Relaxed surfaces of Cd3ZnTe4 (P-43m)

Miller indices refer to the conventional cell with roughly a = 6.5 Å. A slab's termination, or an adsorbate's site, needn't be the most stable one. Unless it was free, the lattice is the bulk crystal's, which may come from another functional.

A (110) slab (9 Cd, 12 Te and 3 Zn atoms), relaxed in r2SCAN+rVV10 with the first 8 atoms held:
24
Lattice="6.3431 0 0 0 8.9705 0 0 0 25.6833" pbc="T T F"
Cd 0 0 11.675
Te 4.821 2.333 11.675
Zn 0 4.485 11.675
Te 4.821 6.638 11.675
Te 1.522 4.485 13.828
Cd 3.172 2.243 13.918
Cd 3.172 6.728 13.918
Te 1.522 0 14.008
Te 4.706 2.131 6.861
Te 4.706 6.839 6.861
Zn 5.915 0 7.689
Cd 5.921 4.485 7.654
Te 1.563 0 9.341
Cd 3.285 2.243 9.276
Cd 3.285 6.727 9.276
Te 1.582 4.485 9.553
Te 4.876 2.166 16.158
Te 4.876 6.805 16.158
Zn 0.069 0 16.259
Cd 0.151 4.485 16.334
Cd 2.758 2.207 17.917
Cd 2.758 6.763 17.917
Te 1.259 0 18.587
Te 1.492 4.485 18.793

A (100) slab (6 Cd, 8 Te and 2 Zn atoms), relaxed in r2SCAN+rVV10:
16
Lattice="6.3431 0 0 0 6.3431 0 0 0 27.0662" pbc="T T F"
Cd 3.172 0 8.538
Te 5.121 1.756 8.658
Te 1.223 4.587 8.658
Cd 3.172 3.172 10.231
Zn 0 0 10.286
Te 1.585 1.468 11.845
Te 4.758 4.875 11.845
Cd 0 3.172 13.408
Cd 3.172 0 13.658
Te 4.875 1.585 15.221
Te 1.468 4.758 15.221
Zn 0 0 16.781
Cd 3.172 3.172 16.835
Te 1.756 1.223 18.408
Te 4.587 5.121 18.408
Cd 0 3.172 18.528

A (310) slab (18 Cd, 24 Te and 6 Zn atoms), relaxed in r2SCAN+rVV10 with the first 24 atoms held:
48
Lattice="6.3431 0 0 0 20.0587 0 0 0 29.424" pbc="T T F"
Te 1.522 1.043 12.124
Cd 0 6.018 12.205
Zn 0 16.047 12.205
Te 1.522 10.992 12.285
Cd 3.172 3.009 13.208
Te 4.821 8.104 13.248
Cd 3.172 13.038 13.208
Te 4.821 17.972 13.167
Te 1.522 15.084 14.13
Cd 0 0 14.211
Zn 0 10.029 14.211
Te 1.522 4.974 14.291
Cd 3.172 7.021 15.213
Te 4.821 11.955 15.173
Cd 3.172 17.05 15.213
Te 4.821 2.087 15.254
Te 1.522 9.067 16.136
Zn 0 4.012 16.216
Cd 0 14.041 16.216
Te 1.522 19.015 16.297
Cd 3.172 1.003 17.219
Te 4.821 5.937 17.179
Cd 3.172 11.032 17.219
Te 4.821 16.128 17.26
Te 1.092 3.003 8.029
Cd 3.066 1.323 8.482
Te 5.021 19.754 9.141
Cd 2.554 4.737 9.684
Te 1.273 7.118 9.891
Zn 6.247 1.823 10.144
Te 1.228 17.119 10.074
Cd 3.187 15.41 10.52
Te 4.787 3.874 11.077
Cd 3.11 18.96 11.145
Te 5.149 13.833 11.256
Cd 2.731 8.678 11.583
Cd 5.881 8.332 17.87
Te 1.797 3.376 18.121
Zn 6.299 18.124 18.259
Te 1.464 13.03 18.386
Cd 0 1.633 18.904
Cd 3.067 15.213 19.293
Te 4.572 19.801 19.393
Te 4.487 9.991 19.532
Zn 5.711 12.212 19.69
Te 1.668 17.486 20.244
Cd 6.228 15.661 20.879
Te 4.466 13.769 21.382

A (110) slab (15 Cd, 20 Te and 5 Zn atoms), relaxed in r2SCAN+rVV10 with the first 16 atoms held:
40
Lattice="6.3431 0 0 0 8.9705 0 0 0 34.6538" pbc="T T F"
Te 1.522 4.485 13.828
Cd 3.172 2.243 13.918
Cd 3.172 6.728 13.918
Te 1.522 0 14.008
Zn 0 0 16.161
Te 4.821 2.152 16.161
Cd 0 4.485 16.161
Te 4.821 6.818 16.161
Te 1.522 0 18.313
Cd 3.172 2.243 18.403
Cd 3.172 6.728 18.403
Te 1.522 4.485 18.493
Cd 0 0 20.646
Te 4.821 2.333 20.646
Zn 0 4.485 20.646
Te 4.821 6.638 20.646
Te 4.683 2.133 6.797
Te 4.683 6.838 6.797
Zn 5.876 0 7.645
Cd 5.884 4.485 7.622
Cd 3.237 2.245 9.194
Cd 3.237 6.725 9.194
Te 1.524 0 9.299
Te 1.545 4.485 9.52
Te 4.78 2.337 11.592
Te 4.78 6.633 11.592
Cd 6.339 0 11.663
Zn 6.332 4.485 11.673
Cd 3.159 2.259 22.9
Te 1.448 4.485 22.88
Cd 3.159 6.711 22.9
Te 1.485 0 23.055
Te 4.822 2.164 25.174
Te 4.822 6.807 25.174
Zn 0.014 0 25.292
Cd 0.079 4.485 25.394
Cd 2.702 2.202 26.928
Cd 2.702 6.768 26.928
Te 1.203 0 27.618
Te 1.456 4.485 27.828
